Relaxed point defects in Ba3Te2Sb2MgCd (R3m)

Each is one defect in a periodic cell, named by the atoms that it adds and removes. Nearby atoms may have rearranged, and its site needn't be the most stable one. Unless it was free, the lattice is the bulk crystal's, which may come from another functional.

One Te vacancy (Ba21Cd7Mg7Sb14Te13, net moment 1 μB), relaxed in r2SCAN+rVV10:
62
Lattice="12.1072 4.1941 0 -14.5287 -16.7763 0 9.6858 2.796 -16.3446" pbc="T T T"
Ba -4.806 -13.96 -16.312
Ba 2.385 -9.763 -16.311
Ba 7.264 -1.443 -16.311
Te -2.428 -12.58 -14.291
Te 0 -8.396 -14.289
Te 4.844 -8.398 -14.301
Te 7.269 -4.191 -14.288
Te 9.677 0.003 -14.302
Te 14.529 0 -14.284
Te 16.959 4.2 -14.302
Ba 0 -11.189 -12.196
Ba 2.422 -6.991 -12.198
Ba 7.261 -6.993 -12.195
Ba 4.84 -2.799 -12.197
Ba 9.689 -2.798 -12.195
Ba 7.265 1.395 -12.194
Ba 12.108 1.394 -12.197
Sb -2.422 -9.789 -10.052
Sb 2.422 -9.785 -10.051
Sb -0.003 -5.591 -10.051
Sb 4.839 -5.592 -10.05
Sb 7.267 -1.399 -10.049
Sb 9.685 2.797 -10.048
Sb 14.528 2.799 -10.05
Mg -2.425 -12.586 -9.177
Mg 0 -8.392 -9.177
Mg 4.843 -8.393 -9.177
Mg 2.418 -4.196 -9.183
Mg 7.265 -4.2 -9.183
Mg 4.845 -0.002 -9.182
Mg 9.686 0 -9.177
Cd -2.414 -9.78 -7.117
Cd 2.421 -9.78 -7.117
Cd 0.003 -5.593 -7.118
Cd 4.849 -5.59 -7.118
Cd 2.42 -1.394 -7.117
Cd 7.268 -1.391 -7.118
Cd 9.688 2.8 -7.113
Sb -7.263 -12.582 -6.27
Sb -2.421 -12.582 -6.268
Sb 0.003 -8.388 -6.28
Sb 2.426 -4.193 -6.283
Sb 7.266 -4.192 -6.283
Sb 4.844 -0.002 -6.282
Sb 9.689 0.001 -6.269
Ba 0.004 -11.177 -4.168
Ba -4.843 -11.132 -4.225
Ba -2.419 -6.992 -4.168
Ba 2.419 -6.987 -4.168
Ba 0.043 -2.818 -4.226
Ba 4.845 -2.793 -4.162
Ba 7.226 1.377 -4.226
Te -9.644 -13.98 -2.087
Te -7.241 -9.818 -2.088
Te -2.44 -9.822 -2.086
Te -0.021 -5.558 -2.087
Te 2.383 -1.403 -2.088
Te 7.282 -1.363 -2.089
Ba -4.845 -8.382 -0.012
Ba 0 -8.388 -0.026
Ba 2.427 -4.194 -0.012
Ba 4.84 -0.004 -0.012
